Relaxed structures from a DFT study of Mg on Si's site in Si3N4 (P63/m)

They can include metastable forms, forms that only their symmetry keeps from distorting, and reference structures, such as a clean host or a free molecule. Many lattices were held, and may come from another functional. Learned potentials proposed many of the starting structures, and made any amorphous part.

A supercell with the defect (1 Mg, 48 N and 35 Si atoms, charge -1, net moment 1 μB), relaxed in r2SCAN:
84
Lattice="3.8027 -6.5865 -5.8122 3.8027 6.5865 -5.8122 7.6055 0 5.8122" pbc="T T T"
N 9.957 -0.217 -9.493
N 6.576 2.184 -9.452
N 6.274 -1.953 -9.442
Si 5.398 -1.512 -8.008
Si 9.995 -1.109 -8
N 5.245 0.212 -7.994
Si 7.386 2.689 -8.001
N 10.041 -0.067 -6.733
N 6.195 -1.996 -6.563
Si 9.825 1.561 -6.576
Si 7.798 -2.695 -6.521
Si 5.206 1.146 -6.537
N 6.595 2.182 -6.535
N 5.172 -4.62 -5.097
Si 3.591 -3.916 -5.092
N 8.504 -2.277 -5.085
N 11.562 -2.309 -5.089
N 3.805 -2.202 -5.095
Si 5.406 -1.534 -5.088
Si 13.083 -1.498 -5.088
Mg 10 -1.062 -5.089
N 5.241 0.198 -5.084
N 12.823 0.213 -5.088
N 9.001 1.995 -5.082
Si 7.416 2.669 -5.08
N 4.832 4.374 -5.094
N 7.602 4.393 -5.064
Si 6.211 5.421 -5.099
Si 5.998 -5.077 -3.631
N 7.586 -4.422 -3.592
Si 7.794 -2.69 -3.647
N 6.199 -1.987 -3.617
N 2.423 -0.221 -3.611
Si 5.206 1.147 -3.63
Si 12.765 1.169 -3.632
Si 9.827 1.556 -3.595
N 3.816 2.18 -3.644
N 6.603 2.18 -3.619
N 11.42 2.243 -3.635
Si 4.04 3.893 -3.624
N 10.028 4.637 -3.625
N 10.057 -0.07 -3.442
N 11.406 -2.199 -2.265
N 5.172 -4.533 -2.211
Si 11.197 -3.922 -2.194
N 3.789 -2.186 -2.156
N 8.617 -2.168 -2.183
Si 5.386 -1.527 -2.174
Si 2.418 -1.157 -2.17
Si 10.011 -1.122 -2.181
N 5.221 0.2 -2.18
Si 7.399 2.693 -2.157
N 4.83 4.383 -2.174
Si 9.202 5.084 -2.168
N 8.996 2.06 -2.138
N 7.596 4.417 -2.117
N 3.784 2.163 -0.771
Si 8.96 -5.414 -0.731
N 10.388 -4.403 -0.737
N 7.617 -4.34 -0.709
Si 7.823 -2.639 -0.728
N 6.226 -1.954 -0.717
N 2.372 -0.215 -0.729
N 10.025 -0.228 -0.692
Si 5.171 1.151 -0.729
Si 2.201 1.508 -0.733
Si 9.834 1.488 -0.732
N 6.595 2.149 -0.721
N 11.421 2.177 -0.733
Si 11.637 3.888 -0.735
N 10.079 4.643 -0.736
N 8.617 -2.135 0.734
Si 5.389 -1.514 0.732
Si 10.036 -1.157 0.744
N 5.199 0.207 0.726
N 8.998 1.868 0.733
Si 7.431 2.583 0.727
Si 7.816 -2.647 2.176
Si 5.168 1.154 2.182
Si 9.837 1.493 2.185
N 6.594 2.148 2.172
N 8.628 -2.175 3.631
N 5.236 0.215 3.635
N 8.977 1.956 3.621

A supercell with the defect (1 Mg, 48 N and 35 Si atoms, charge -1, net moment 1 μB), relaxed in HSE06:
84
Lattice="3.8027 -6.5865 -5.8122 3.8027 6.5865 -5.8122 7.6055 0 5.8122" pbc="T T T"
N 9.961 -0.217 -9.494
N 6.575 2.183 -9.453
N 6.274 -1.956 -9.442
Si 5.395 -1.514 -8.009
Si 9.999 -1.108 -8.001
N 5.244 0.21 -7.993
Si 7.384 2.689 -8.001
N 10.047 -0.063 -6.735
N 6.193 -1.997 -6.565
Si 9.826 1.565 -6.576
Si 7.796 -2.695 -6.522
Si 5.205 1.144 -6.537
N 6.593 2.182 -6.536
N 5.171 -4.621 -5.096
Si 3.589 -3.916 -5.093
N 8.499 -2.274 -5.085
N 11.564 -2.313 -5.087
N 3.805 -2.203 -5.095
Si 5.406 -1.536 -5.089
Si 13.095 -1.495 -5.088
Mg 9.996 -1.056 -5.089
N 5.239 0.197 -5.083
N 12.824 0.213 -5.087
N 9 1.995 -5.081
Si 7.415 2.67 -5.081
N 4.831 4.377 -5.093
N 7.602 4.392 -5.066
Si 6.213 5.422 -5.099
Si 5.997 -5.076 -3.63
N 7.586 -4.422 -3.59
Si 7.793 -2.691 -3.646
N 6.198 -1.987 -3.617
N 2.423 -0.221 -3.612
Si 5.205 1.146 -3.63
Si 12.763 1.168 -3.63
Si 9.827 1.56 -3.594
N 3.817 2.18 -3.644
N 6.602 2.181 -3.62
N 11.42 2.245 -3.634
Si 4.043 3.893 -3.622
N 10.028 4.636 -3.626
N 10.062 -0.065 -3.439
N 11.405 -2.199 -2.277
N 5.171 -4.532 -2.21
Si 11.196 -3.92 -2.195
N 3.787 -2.186 -2.156
N 8.618 -2.167 -2.183
Si 5.384 -1.529 -2.175
Si 2.419 -1.157 -2.17
Si 10.015 -1.122 -2.182
N 5.219 0.199 -2.179
Si 7.396 2.696 -2.159
N 4.831 4.386 -2.173
Si 9.199 5.081 -2.169
N 8.993 2.06 -2.137
N 7.596 4.416 -2.108
N 3.784 2.163 -0.772
Si 8.959 -5.414 -0.731
N 10.387 -4.404 -0.738
N 7.618 -4.338 -0.707
Si 7.825 -2.638 -0.728
N 6.226 -1.954 -0.718
N 2.374 -0.214 -0.729
N 10.025 -0.229 -0.693
Si 5.168 1.15 -0.729
Si 2.2 1.509 -0.732
Si 9.835 1.487 -0.734
N 6.593 2.149 -0.722
N 11.422 2.176 -0.733
Si 11.638 3.887 -0.734
N 10.078 4.639 -0.737
N 8.618 -2.135 0.735
Si 5.388 -1.516 0.731
Si 10.038 -1.157 0.744
N 5.2 0.207 0.727
N 9 1.867 0.732
Si 7.43 2.569 0.726
Si 7.817 -2.646 2.176
Si 5.166 1.153 2.183
Si 9.839 1.493 2.186
N 6.593 2.147 2.172
N 8.628 -2.174 3.632
N 5.237 0.214 3.636
N 8.976 1.957 3.621

A supercell with the defect (1 Mg, 48 N and 35 Si atoms, charge -1, net moment 1 μB), relaxed in PBEsol:
84
Lattice="3.8027 -6.5865 -5.8122 3.8027 6.5865 -5.8122 7.6055 0 5.8122" pbc="T T T"
N 9.954 -0.203 -9.496
N 6.559 2.18 -9.452
N 6.286 -1.963 -9.441
Si 5.408 -1.528 -8.009
Si 10.005 -1.097 -8.006
N 5.244 0.197 -7.993
Si 7.366 2.69 -8.001
N 10.052 -0.053 -6.734
N 6.21 -2.007 -6.561
Si 9.817 1.579 -6.575
Si 7.819 -2.697 -6.522
Si 5.193 1.132 -6.538
N 6.579 2.179 -6.535
N 5.164 -4.605 -5.096
Si 3.573 -3.917 -5.092
N 8.531 -2.274 -5.084
N 11.555 -2.307 -5.083
N 3.807 -2.203 -5.094
Si 5.416 -1.55 -5.087
Si 13.065 -1.525 -5.086
Mg 10.031 -1.052 -5.09
N 5.235 0.183 -5.085
N 12.818 0.196 -5.087
N 8.99 2.007 -5.083
Si 7.397 2.67 -5.08
N 4.847 4.373 -5.095
N 7.601 4.393 -5.066
Si 6.218 5.434 -5.101
Si 5.991 -5.061 -3.63
N 7.587 -4.421 -3.587
Si 7.815 -2.693 -3.644
N 6.213 -1.997 -3.617
N 2.433 -0.206 -3.61
Si 5.193 1.133 -3.631
Si 12.751 1.15 -3.634
Si 9.819 1.574 -3.596
N 3.815 2.18 -3.647
N 6.587 2.174 -3.621
N 11.419 2.245 -3.638
Si 4.055 3.893 -3.626
N 10.039 4.626 -3.626
N 10.073 -0.055 -3.442
N 5.163 -4.517 -2.21
Si 11.178 -3.924 -2.194
N 3.789 -2.186 -2.153
N 8.633 -2.166 -2.182
N 11.407 -2.199 -2.247
Si 5.393 -1.543 -2.173
Si 2.428 -1.143 -2.168
Si 10.022 -1.111 -2.178
N 5.215 0.185 -2.18
Si 7.377 2.697 -2.158
N 4.848 4.382 -2.175
Si 9.207 5.066 -2.168
N 8.984 2.075 -2.139
N 7.593 4.418 -2.142
N 3.785 2.164 -0.774
Si 8.947 -5.433 -0.729
N 10.372 -4.409 -0.735
N 7.617 -4.338 -0.705
Si 7.841 -2.639 -0.725
N 6.237 -1.964 -0.716
N 2.375 -0.199 -0.729
N 10.033 -0.214 -0.692
Si 5.164 1.139 -0.729
Si 2.195 1.526 -0.733
Si 9.822 1.503 -0.732
N 6.579 2.148 -0.721
N 11.419 2.177 -0.736
Si 11.649 3.888 -0.735
N 10.086 4.632 -0.735
N 8.632 -2.129 0.735
Si 5.395 -1.528 0.732
Si 10.049 -1.142 0.747
N 5.192 0.194 0.726
N 8.983 1.873 0.731
Si 7.415 2.612 0.728
Si 7.833 -2.646 2.176
Si 5.162 1.141 2.183
Si 9.827 1.51 2.183
N 6.578 2.145 2.173
N 8.642 -2.171 3.631
N 5.234 0.199 3.635
N 8.967 1.969 3.621

A supercell with the defect (1 Mg, 48 N and 35 Si atoms, charge -1, net moment 1 μB), relaxed in RPBE:
84
Lattice="3.8027 -6.5865 -5.8122 3.8027 6.5865 -5.8122 7.6055 0 5.8122" pbc="T T T"
N 9.949 -0.204 -9.495
N 6.564 2.177 -9.453
N 6.287 -1.958 -9.441
Si 5.408 -1.525 -8.009
Si 9.999 -1.096 -8.004
N 5.249 0.199 -7.994
Si 7.369 2.688 -8.001
N 10.045 -0.055 -6.732
N 6.208 -2.004 -6.562
Si 9.817 1.576 -6.575
Si 7.816 -2.695 -6.52
Si 5.196 1.134 -6.538
N 6.583 2.176 -6.535
N 5.163 -4.611 -5.097
Si 3.575 -3.918 -5.092
N 8.529 -2.267 -5.084
N 11.559 -2.309 -5.087
N 3.806 -2.203 -5.096
Si 5.415 -1.547 -5.088
Si 13.074 -1.519 -5.087
Mg 10.028 -1.051 -5.09
N 5.241 0.185 -5.084
N 12.817 0.199 -5.088
N 8.99 2 -5.082
Si 7.4 2.668 -5.08
N 4.845 4.375 -5.095
N 7.601 4.392 -5.063
Si 6.216 5.432 -5.1
Si 5.991 -5.063 -3.63
N 7.587 -4.42 -3.589
Si 7.813 -2.69 -3.647
N 6.212 -1.993 -3.617
N 2.43 -0.209 -3.61
Si 5.196 1.134 -3.63
Si 12.753 1.153 -3.633
Si 9.819 1.57 -3.595
N 3.815 2.179 -3.646
N 6.592 2.172 -3.62
N 11.419 2.245 -3.638
Si 4.053 3.893 -3.625
N 10.038 4.631 -3.626
N 10.066 -0.058 -3.444
N 11.406 -2.199 -2.256
N 5.163 -4.52 -2.211
Si 11.18 -3.925 -2.195
N 3.788 -2.186 -2.153
N 8.628 -2.162 -2.183
Si 5.393 -1.54 -2.174
Si 2.425 -1.145 -2.168
Si 10.019 -1.112 -2.179
N 5.22 0.188 -2.179
Si 7.38 2.695 -2.157
N 4.843 4.385 -2.173
Si 9.207 5.07 -2.168
N 8.986 2.073 -2.138
N 7.593 4.419 -2.132
N 3.785 2.165 -0.772
Si 8.949 -5.429 -0.729
N 10.375 -4.411 -0.736
N 7.616 -4.337 -0.705
Si 7.837 -2.637 -0.727
N 6.236 -1.959 -0.716
N 2.37 -0.202 -0.728
N 10.03 -0.217 -0.692
Si 5.165 1.14 -0.729
Si 2.195 1.523 -0.732
Si 9.824 1.499 -0.733
N 6.583 2.144 -0.721
N 11.419 2.176 -0.735
Si 11.648 3.888 -0.735
N 10.09 4.639 -0.736
N 8.627 -2.125 0.734
Si 5.395 -1.525 0.733
Si 10.046 -1.145 0.746
N 5.195 0.196 0.727
N 8.983 1.866 0.731
Si 7.418 2.602 0.727
Si 7.83 -2.645 2.176
Si 5.163 1.143 2.182
Si 9.828 1.505 2.184
N 6.582 2.143 2.172
N 8.639 -2.169 3.631
N 5.238 0.203 3.635
N 8.967 1.963 3.62
